Relaxed structures from a DFT study of La on Al's site next to interstitial H in Al2O3 (R-3c)

They can include metastable forms, forms that only their symmetry keeps from distorting, and reference structures, such as a clean host or a free molecule. Many lattices were held, and may come from another functional. Learned potentials proposed many of the starting structures, and made any amorphous part.

A supercell with the defect (31 Al, 1 H, 1 La and 48 O atoms, charge -1), relaxed in r2SCAN:
81
Lattice="4.7596 8.2438 0 9.5191 0 0 4.7596 -2.7479 -8.6642" pbc="T T T"
Al 16.669 4.138 -8.462
Al 14.274 -0.002 -8.449
Al 11.921 4.149 -8.418
Al 9.461 -0.024 -8.135
O 7.649 0.096 -7.794
O 5.588 -1.43 -7.688
O 10.537 -1.467 -7.623
O 12.644 -0.107 -7.591
O 14.95 1.527 -7.61
O 10.277 1.556 -7.606
O 8.068 2.797 -7.621
O 12.812 2.769 -7.574
O 10.25 4.008 -7.622
O 15.03 3.993 -7.619
O 12.754 5.585 -7.649
O 17.421 5.601 -7.64
Al 7.073 1.518 -6.781
Al 9.502 5.456 -6.793
Al 11.91 1.378 -6.74
Al 14.404 5.44 -6.708
H 9.285 -0.088 -6.479
Al 11.958 -1.404 -6.281
Al 9.51 2.773 -6.276
Al 14.251 2.759 -6.251
La 7.21 -1.312 -5.801
O 15.905 5.425 -5.467
O 4.1 -1.483 -5.439
O 11.303 0.088 -5.398
O 6.165 0.511 -5.382
O 13.318 1.426 -5.389
O 8.495 1.507 -5.38
O 11.139 2.57 -5.4
O 6.369 2.774 -5.437
O 8.736 4.201 -5.438
O 13.54 4.217 -5.406
O 10.819 5.147 -5.408
O 9.246 -1.651 -5.233
Al 9.592 0.074 -4.775
Al 7.164 4.124 -4.566
Al 4.672 0.054 -4.523
Al 11.906 4.01 -4.537
Al 11.898 1.361 -4.078
Al 7.074 1.463 -4.075
Al 9.504 5.427 -4.109
Al 14.359 5.463 -3.953
O 8.019 -0.045 -3.401
O 10.294 6.971 -3.358
O 10.23 1.229 -3.302
O 12.599 5.393 -3.309
O 3.317 0.007 -3.22
O 5.458 1.299 -3.156
O 12.619 2.843 -3.219
O 7.855 2.879 -3.23
O 5.705 4.101 -3.201
O 10.425 4.084 -3.215
O 7.892 5.379 -3.239
O 15.074 6.948 -3.136
Al 9.504 2.715 -2.413
Al 7.18 6.856 -2.37
Al 11.896 6.873 -2.419
Al 4.752 2.77 -2.271
Al 9.56 -0.028 -1.983
Al 4.754 0.057 -1.877
Al 7.145 4.113 -1.896
Al 11.87 4.106 -1.907
O 8.755 1.456 -1.17
O 1.684 -0.104 -1.078
O 6.422 -0.123 -1.125
O 10.921 2.718 -1.137
O 8.784 4.005 -1.076
O 4.022 4.078 -1.139
O 6.454 5.609 -1.066
O 11.164 5.611 -1.11
O 8.639 6.861 -1.12
O 13.355 6.876 -1.132
O 4.024 1.516 -1.019
O 6.226 2.768 -1.046
Al 7.139 1.381 -0.269
Al 4.779 5.499 -0.27
Al 2.35 1.397 -0.199
Al 9.518 5.497 -0.244

A supercell with the defect (31 Al, 1 H, 1 La and 48 O atoms, charge -1), relaxed in HSE06:
81
Lattice="4.7596 8.2438 0 9.5191 0 0 4.7596 -2.7479 -8.6642" pbc="T T T"
Al 16.669 4.139 -8.462
Al 14.274 -0.003 -8.447
Al 11.923 4.15 -8.416
Al 9.458 -0.026 -8.133
O 7.646 0.096 -7.796
O 5.59 -1.429 -7.687
O 10.538 -1.467 -7.623
O 12.644 -0.106 -7.592
O 14.949 1.527 -7.609
O 10.275 1.553 -7.604
O 8.069 2.798 -7.621
O 12.811 2.769 -7.575
O 10.251 4.007 -7.622
O 15.03 3.993 -7.619
O 12.754 5.587 -7.646
O 17.421 5.601 -7.641
Al 7.072 1.521 -6.782
Al 9.502 5.455 -6.794
Al 11.909 1.377 -6.741
Al 14.406 5.439 -6.707
H 9.275 -0.101 -6.479
Al 11.957 -1.403 -6.281
Al 9.511 2.772 -6.275
Al 14.25 2.758 -6.249
La 7.213 -1.307 -5.814
O 15.905 5.426 -5.468
O 4.099 -1.483 -5.439
O 11.299 0.09 -5.399
O 6.167 0.509 -5.381
O 13.317 1.424 -5.39
O 8.496 1.504 -5.381
O 11.14 2.571 -5.4
O 6.371 2.773 -5.439
O 8.739 4.203 -5.439
O 13.541 4.215 -5.407
O 10.823 5.155 -5.406
O 9.241 -1.655 -5.228
Al 9.592 0.072 -4.768
Al 7.166 4.125 -4.57
Al 4.672 0.053 -4.524
Al 11.907 4.011 -4.538
Al 11.898 1.362 -4.077
Al 7.074 1.461 -4.075
Al 9.506 5.428 -4.108
Al 14.357 5.464 -3.947
O 8.019 -0.046 -3.404
O 10.294 6.971 -3.359
O 10.231 1.229 -3.3
O 12.599 5.391 -3.306
O 3.317 0.008 -3.221
O 5.458 1.3 -3.155
O 12.619 2.844 -3.219
O 7.855 2.878 -3.231
O 5.705 4.102 -3.202
O 10.425 4.084 -3.215
O 7.893 5.379 -3.24
O 15.076 6.95 -3.135
Al 9.504 2.715 -2.414
Al 7.182 6.855 -2.37
Al 11.896 6.873 -2.422
Al 4.753 2.771 -2.272
Al 9.562 -0.028 -1.979
Al 4.755 0.058 -1.875
Al 7.145 4.112 -1.896
Al 11.87 4.107 -1.906
O 8.755 1.456 -1.171
O 1.686 -0.104 -1.077
O 6.423 -0.123 -1.126
O 10.92 2.718 -1.137
O 8.783 4.004 -1.076
O 4.022 4.078 -1.139
O 6.455 5.609 -1.066
O 11.164 5.612 -1.109
O 8.639 6.862 -1.12
O 13.355 6.876 -1.133
O 4.024 1.516 -1.019
O 6.226 2.768 -1.047
Al 7.139 1.382 -0.271
Al 4.779 5.498 -0.271
Al 2.349 1.398 -0.202
Al 9.518 5.497 -0.245

A supercell with the defect (31 Al, 1 H, 1 La and 48 O atoms, charge -1), relaxed in PBEsol:
81
Lattice="4.7596 8.2438 0 9.5191 0 0 4.7596 -2.7479 -8.6642" pbc="T T T"
Al 16.669 4.139 -8.459
Al 14.277 -0.004 -8.445
Al 11.922 4.149 -8.415
Al 9.457 -0.023 -8.155
O 7.636 0.102 -7.808
O 5.594 -1.431 -7.685
O 10.537 -1.467 -7.624
O 12.644 -0.108 -7.589
O 14.948 1.528 -7.609
O 10.276 1.554 -7.604
O 8.074 2.799 -7.62
O 12.811 2.769 -7.574
O 10.251 4.007 -7.622
O 15.028 3.991 -7.618
O 12.754 5.591 -7.648
O 17.421 5.603 -7.638
Al 7.076 1.519 -6.783
Al 9.506 5.458 -6.79
Al 11.908 1.375 -6.741
Al 14.4 5.442 -6.711
H 9.254 -0.103 -6.482
Al 11.954 -1.404 -6.277
Al 9.514 2.771 -6.273
Al 14.253 2.756 -6.25
La 7.22 -1.299 -5.82
O 15.901 5.422 -5.463
O 4.1 -1.485 -5.436
O 11.297 0.088 -5.397
O 6.162 0.511 -5.391
O 13.316 1.425 -5.388
O 8.496 1.506 -5.376
O 11.141 2.572 -5.398
O 6.374 2.772 -5.438
O 8.743 4.205 -5.437
O 13.545 4.218 -5.403
O 10.829 5.159 -5.415
O 9.243 -1.655 -5.235
Al 9.588 0.067 -4.754
Al 7.17 4.123 -4.564
Al 4.671 0.05 -4.526
Al 11.909 4.017 -4.539
Al 11.897 1.364 -4.075
Al 7.074 1.46 -4.075
Al 9.508 5.433 -4.108
Al 14.361 5.454 -3.956
O 8.022 -0.046 -3.405
O 10.292 6.975 -3.355
O 10.229 1.232 -3.298
O 12.602 5.389 -3.305
O 3.316 0.008 -3.218
O 5.459 1.296 -3.159
O 12.622 2.844 -3.216
O 7.855 2.879 -3.227
O 5.709 4.094 -3.199
O 10.43 4.089 -3.217
O 7.891 5.378 -3.237
O 15.069 6.957 -3.147
Al 9.505 2.719 -2.416
Al 7.178 6.856 -2.374
Al 11.899 6.871 -2.424
Al 4.752 2.766 -2.278
Al 9.558 -0.024 -1.976
Al 4.757 0.051 -1.877
Al 7.144 4.112 -1.891
Al 11.873 4.106 -1.902
O 8.755 1.457 -1.168
O 1.684 -0.106 -1.079
O 6.427 -0.124 -1.126
O 10.919 2.714 -1.141
O 8.785 4.003 -1.076
O 4.027 4.071 -1.132
O 6.453 5.611 -1.067
O 11.166 5.613 -1.108
O 8.637 6.86 -1.119
O 13.356 6.875 -1.132
O 4.026 1.514 -1.019
O 6.22 2.769 -1.039
Al 7.14 1.382 -0.268
Al 4.78 5.5 -0.27
Al 2.349 1.395 -0.203
Al 9.517 5.496 -0.246

A supercell with the defect (31 Al, 1 H, 1 La and 48 O atoms, charge -1), relaxed in RPBE:
81
Lattice="4.7596 8.2438 0 9.5191 0 0 4.7596 -2.7479 -8.6642" pbc="T T T"
Al 16.668 4.139 -8.461
Al 14.276 -0.004 -8.446
Al 11.922 4.15 -8.416
Al 9.459 -0.023 -8.141
O 7.642 0.102 -7.802
O 5.591 -1.43 -7.684
O 10.532 -1.469 -7.625
O 12.646 -0.105 -7.59
O 14.95 1.524 -7.61
O 10.281 1.554 -7.607
O 8.07 2.799 -7.621
O 12.808 2.77 -7.574
O 10.252 4.011 -7.625
O 15.03 3.994 -7.619
O 12.754 5.588 -7.646
O 17.422 5.599 -7.639
Al 7.076 1.519 -6.781
Al 9.504 5.457 -6.792
Al 11.909 1.375 -6.74
Al 14.398 5.44 -6.712
H 9.272 -0.091 -6.481
Al 11.954 -1.406 -6.278
Al 9.514 2.773 -6.275
Al 14.252 2.756 -6.25
La 7.214 -1.303 -5.81
O 15.903 5.423 -5.46
O 4.099 -1.482 -5.437
O 11.301 0.084 -5.395
O 6.158 0.509 -5.392
O 13.319 1.426 -5.387
O 8.497 1.509 -5.376
O 11.138 2.572 -5.398
O 6.371 2.775 -5.437
O 8.739 4.202 -5.438
O 13.542 4.215 -5.404
O 10.83 5.152 -5.418
O 9.243 -1.651 -5.24
Al 9.589 0.074 -4.768
Al 7.169 4.122 -4.562
Al 4.668 0.05 -4.525
Al 11.911 4.013 -4.538
Al 11.897 1.363 -4.073
Al 7.073 1.46 -4.073
Al 9.508 5.431 -4.108
Al 14.362 5.457 -3.958
O 8.019 -0.044 -3.403
O 10.293 6.971 -3.355
O 10.229 1.235 -3.3
O 12.604 5.392 -3.307
O 3.312 0.007 -3.217
O 5.461 1.3 -3.158
O 12.624 2.84 -3.216
O 7.856 2.875 -3.226
O 5.703 4.095 -3.2
O 10.425 4.088 -3.217
O 7.894 5.382 -3.238
O 15.073 6.953 -3.148
Al 9.505 2.717 -2.416
Al 7.178 6.856 -2.373
Al 11.899 6.871 -2.423
Al 4.752 2.768 -2.273
Al 9.559 -0.025 -1.981
Al 4.756 0.053 -1.876
Al 7.144 4.112 -1.892
Al 11.873 4.105 -1.902
O 8.753 1.453 -1.169
O 1.682 -0.101 -1.08
O 6.424 -0.12 -1.127
O 10.924 2.714 -1.141
O 8.783 4.006 -1.076
O 4.024 4.077 -1.133
O 6.452 5.608 -1.068
O 11.163 5.609 -1.109
O 8.641 6.86 -1.119
O 13.359 6.876 -1.133
O 4.024 1.511 -1.018
O 6.224 2.77 -1.038
Al 7.14 1.382 -0.27
Al 4.78 5.501 -0.272
Al 2.35 1.394 -0.2
Al 9.517 5.495 -0.246
